Relaxed structures from a DFT study of the aqueous equilibrium [Ru(H2O)6]³⁺ + C3H6NO2⁻ ⇌ [Ru(C3H6NO2)(H2O)4]²⁺ + 2 H2O; ligand, in any protonation state: L-alaninate

They can include metastable forms and fragments. Learned potentials proposed many of the starting structures.

A dissolved species (3 C, 14 H, 1 N, 6 O and 1 Ru atoms, charge +2, doublet), relaxed in B3LYP-D4 in a continuum of water:
25
pbc="F F F"
Ru 0.934 0.163 0.368
N -0.912 0.561 -0.472
C -1.783 -0.643 -0.329
C -2.857 -0.716 -1.404
C -0.903 -1.893 -0.243
O 0.336 -1.697 0.159
O -1.333 -3.014 -0.474
H -1.376 1.373 -0.051
H -0.802 0.79 -1.467
H -2.254 -0.57 0.666
H -3.505 -1.587 -1.232
H -2.403 -0.805 -2.403
H -3.479 0.191 -1.373
O 1.822 0.078 -1.477
O 2.797 -0.399 1.276
O 0.126 0.236 2.245
O 1.576 2.136 0.557
H 2.962 -1.357 1.247
H 2.788 0.205 -1.485
H -0.67 0.772 2.413
H 2.247 2.329 1.236
H 0.752 0.409 2.972
H 3.581 0.011 0.871
H 0.901 2.834 0.618
H 1.458 0.594 -2.219

A dissolved species (3 C, 16 H, 1 N, 7 O and 1 Ru atoms, charge +2, doublet), relaxed in B3LYP-D4 in a continuum of water:
28
pbc="F F F"
Ru -1.147 -0.541 1.27
N 2.278 -0.454 -1.824
C 2.094 0.927 -1.281
C 1.83 1.908 -2.418
C 0.98 0.931 -0.234
O 0.343 -0.166 -0.098
O 0.775 1.988 0.393
H 2.45 -1.14 -1.076
H 3.08 -0.486 -2.469
H 3.03 1.182 -0.763
H 1.747 2.924 -2.01
H 2.663 1.888 -3.137
H 0.894 1.657 -2.941
O -2.664 -1 2.686
O -2.609 -0.126 -0.22
O 0.128 -0.91 2.653
O -1.086 -2.51 0.609
O -1.297 1.435 1.801
H -1.896 -3.033 0.735
H 1.032 -0.723 2.347
H -3.386 -1.554 2.341
H -3.46 -0.594 -0.164
H -1.3 1.607 2.758
H 1.447 -0.772 -2.343
H -0.482 1.867 1.39
H -0.811 -2.635 -0.317
H -2.317 -0.191 -1.145
H -2.317 -1.48 3.458

A dissolved species (3 C, 14 H, 1 N, 6 O and 1 Ru atoms, charge +2, doublet), relaxed in B3LYP-D4 in a continuum of water:
25
pbc="F F F"
Ru -0.837 0.345 0.279
N 0.533 -0.198 -1.173
C 1.37 -1.344 -0.695
C 2.792 -0.889 -0.36
C 0.718 -2 0.523
O -0.253 -1.334 1.112
O 1.104 -3.082 0.946
H 1.134 0.591 -1.436
H 0.045 -0.466 -2.034
H 1.405 -2.104 -1.488
H 3.389 -1.747 -0.024
H 2.784 -0.13 0.437
H 3.265 -0.463 -1.257
O -1.474 2.108 -0.629
O -2.187 0.808 1.88
O -2.331 -0.665 -0.693
O 0.599 1.377 1.303
H -1.857 2.798 -0.059
H 1.371 1.735 0.832
H -3.24 -0.383 -0.487
H -2.427 0.033 2.417
H -3.032 1.2 1.598
H 0.278 2.069 1.909
H -2.285 -0.809 -1.655
H -0.864 2.551 -1.244

A dissolved species (3 C, 14 H, 1 N, 6 O and 1 Ru atoms, charge +2, doublet), relaxed in B3LYP-D4 in a continuum of water:
25
pbc="F F F"
Ru -0.57 -0.588 0.468
N -0.119 1.264 -0.338
C 0.738 1.104 -1.556
C 2.187 1.5 -1.272
C 0.667 -0.339 -2.06
O 0.161 -1.233 -1.237
O 1.093 -0.649 -3.164
H -0.983 1.756 -0.589
H 0.35 1.869 0.344
H 0.333 1.743 -2.354
H 2.227 2.551 -0.949
H 2.623 0.867 -0.485
H 2.789 1.393 -2.185
O -2.443 -0.538 -0.359
O -0.935 -2.572 1.198
O -1.371 0.102 2.261
O 1.279 -0.714 1.332
H -3.1 -1.134 0.043
H -2.887 0.315 -0.516
H -0.929 -3.248 0.499
H -1.783 -2.685 1.661
H -1.364 -0.507 3.021
H -1.086 0.973 2.589
H 1.765 0.098 1.561
H 1.358 -1.326 2.085

A dissolved species (3 C, 14 H, 1 N, 6 O and 1 Ru atoms, charge +2, doublet), relaxed in B3LYP-D4 in a continuum of water:
25
pbc="F F F"
Ru -0.441 0.516 0.758
N 1.047 -0.391 -0.355
C 0.508 -0.729 -1.705
C 1.231 -1.906 -2.341
C -1.01 -0.91 -1.612
O -1.599 -0.321 -0.591
O -1.65 -1.514 -2.461
H 1.362 -1.249 0.114
H 1.883 0.194 -0.455
H 0.64 0.172 -2.327
H 0.841 -2.09 -3.351
H 2.306 -1.687 -2.419
H 1.095 -2.818 -1.738
O -0.295 2.209 -0.382
O -2.09 1.362 1.842
O -0.637 -1.141 1.944
O 0.792 1.409 2.178
H 0.131 -1.718 2.107
H 0.566 2.459 -0.762
H -2.052 2.329 1.943
H 1.676 1.031 2.326
H 0.409 1.595 3.054
H -1.075 -0.996 2.802
H -2.952 1.179 1.43
H -0.688 3.015 -0.001

A dissolved species (3 C, 16 H, 1 N, 7 O and 1 Ru atoms, charge +2, doublet), relaxed in B3LYP-D4 in a continuum of water:
28
pbc="F F F"
Ru -0.344 0.904 -1.491
N -0.31 -2.197 1.937
C 0.413 -0.97 2.393
C 1.843 -1.317 2.79
C 0.356 0.104 1.305
O -0.19 -0.248 0.206
O 0.841 1.222 1.565
H -0.335 -2.902 2.687
H 0.146 -2.625 1.119
H -0.145 -0.588 3.261
H 1.84 -2.077 3.585
H 2.344 -0.417 3.17
H 2.407 -1.7 1.925
O 1.429 0.428 -2.041
O -0.494 2.031 -3.287
O -1.183 -0.763 -2.401
O -2.317 1.475 -0.92
O 0.292 2.6 -0.525
H 0.21 1.813 -3.923
H -0.988 -0.871 -3.349
H -2.947 1.676 -1.632
H 0.988 3.103 -0.981
H 1.86 -0.123 -1.367
H 0.648 2.265 0.358
H -1.282 -1.99 1.669
H -0.98 -1.615 -1.976
H -2.775 0.874 -0.307
H -1.328 1.909 -3.773

A dissolved species (3 C, 14 H, 1 N, 6 O and 1 Ru atoms, charge +2, doublet), relaxed in B3LYP-D4 in a continuum of water:
25
pbc="F F F"
Ru -0.466 0.533 0.727
N 1.054 -0.287 -0.406
C 0.508 -0.687 -1.738
C 1.306 -1.811 -2.38
C -0.987 -0.984 -1.599
O -1.592 -0.414 -0.576
O -1.6 -1.656 -2.415
H 1.444 -1.112 0.066
H 1.843 0.355 -0.539
H 0.552 0.213 -2.373
H 0.904 -2.038 -3.377
H 2.357 -1.507 -2.491
H 1.26 -2.723 -1.764
O -0.48 2.207 -0.449
O -2.155 1.354 1.765
O -0.509 -1.106 1.952
O 0.739 1.547 2.091
H 0.291 -1.649 2.073
H 0.33 2.477 -0.917
H -2.976 0.852 1.622
H 1.636 1.208 2.253
H 0.357 1.775 2.957
H -0.902 -0.97 2.833
H -2.051 1.414 2.731
H -0.862 3.007 -0.044

A dissolved species (3 C, 14 H, 1 N, 6 O and 1 Ru atoms, charge +2, doublet), relaxed in B3LYP-D4 in a continuum of water:
25
pbc="F F F"
Ru -0.925 -0.001 -0.208
N 0.793 -0.902 0.514
C 1.7 0.124 1.121
C 2.915 0.384 0.23
C 0.933 1.423 1.373
O -0.241 1.546 0.789
O 1.406 2.319 2.059
H 0.549 -1.604 1.219
H 1.288 -1.415 -0.223
H 2.035 -0.245 2.101
H 3.569 1.131 0.699
H 2.605 0.756 -0.758
H 3.485 -0.547 0.1
O 0.056 0.623 -1.889
O -2.642 1.064 -0.927
O -1.661 -1.655 -1.237
O -1.975 -0.594 1.448
H -0.505 0.811 -2.663
H 0.838 0.137 -2.204
H -3.481 0.576 -0.855
H -2.793 1.909 -0.468
H -2.265 -1.491 -1.983
H -1.026 -2.333 -1.527
H -1.715 -1.398 1.932
H -2.944 -0.615 1.356

A dissolved species with 12 outer waters (3 C, 38 H, 1 N, 18 O and 1 Ru atoms, charge +2, doublet), relaxed in B3LYP-D4 in a continuum of water:
61
pbc="F F F"
Ru -0.163 -0.073 0.112
N -2.04 0.259 -0.701
C -2.998 -0.752 -0.162
C -4.125 -1.057 -1.137
C -2.226 -1.99 0.305
O -0.974 -1.812 0.612
O -2.767 -3.091 0.439
H -2.402 1.2 -0.527
H -1.984 0.166 -1.721
H -3.413 -0.324 0.766
H -4.841 -1.759 -0.688
H -3.728 -1.502 -2.063
H -4.661 -0.13 -1.39
O 0.37 -0.94 -1.665
O 1.68 -0.588 1.048
O -0.765 0.737 1.856
O 0.693 1.703 -0.51
H 1.901 -1.542 1.003
H 1.191 -1.517 -1.659
H -1.344 1.561 1.85
H 1.583 1.901 -0.107
H -0.165 0.693 2.655
H 2.447 -0.042 0.773
H 0.104 2.51 -0.527
H 0.4 -0.292 -2.424
O 1.092 -2.283 3.772
H 1.348 -2.633 2.892
H 1.713 -2.691 4.394
O 1.763 -3.352 1.15
H 2.455 -3.979 1.41
H 0.929 -3.889 1.059
O -1.114 3.616 -0.724
H -1.51 3.332 -1.594
H -0.855 4.544 -0.834
O -0.539 -4.822 1.008
H -1.326 -4.264 0.812
H -0.549 -5.517 0.332
O 0.841 0.415 3.927
H 0.987 -0.569 3.898
H 0.432 0.596 4.787
O 1.797 1.354 -5.589
H 2.611 0.826 -5.587
H 2.094 2.258 -5.779
O -1.975 2.66 -3.096
H -2.761 2.095 -3.043
H -1.223 2.045 -3.271
O 2.856 2.173 3.25
H 2.185 1.51 3.543
H 3.649 1.981 3.774
O 3.088 1.695 0.611
H 3.895 2.065 0.224
H 3.093 1.934 1.577
O 0.323 1.128 -3.305
H 0.893 1.229 -4.108
H 0.762 1.616 -2.584
O -2.326 2.808 1.585
H -2.288 3.503 2.258
H -1.951 3.21 0.763
O 2.364 -2.657 -1.523
H 2.22 -2.983 -0.606
H 3.254 -2.272 -1.516
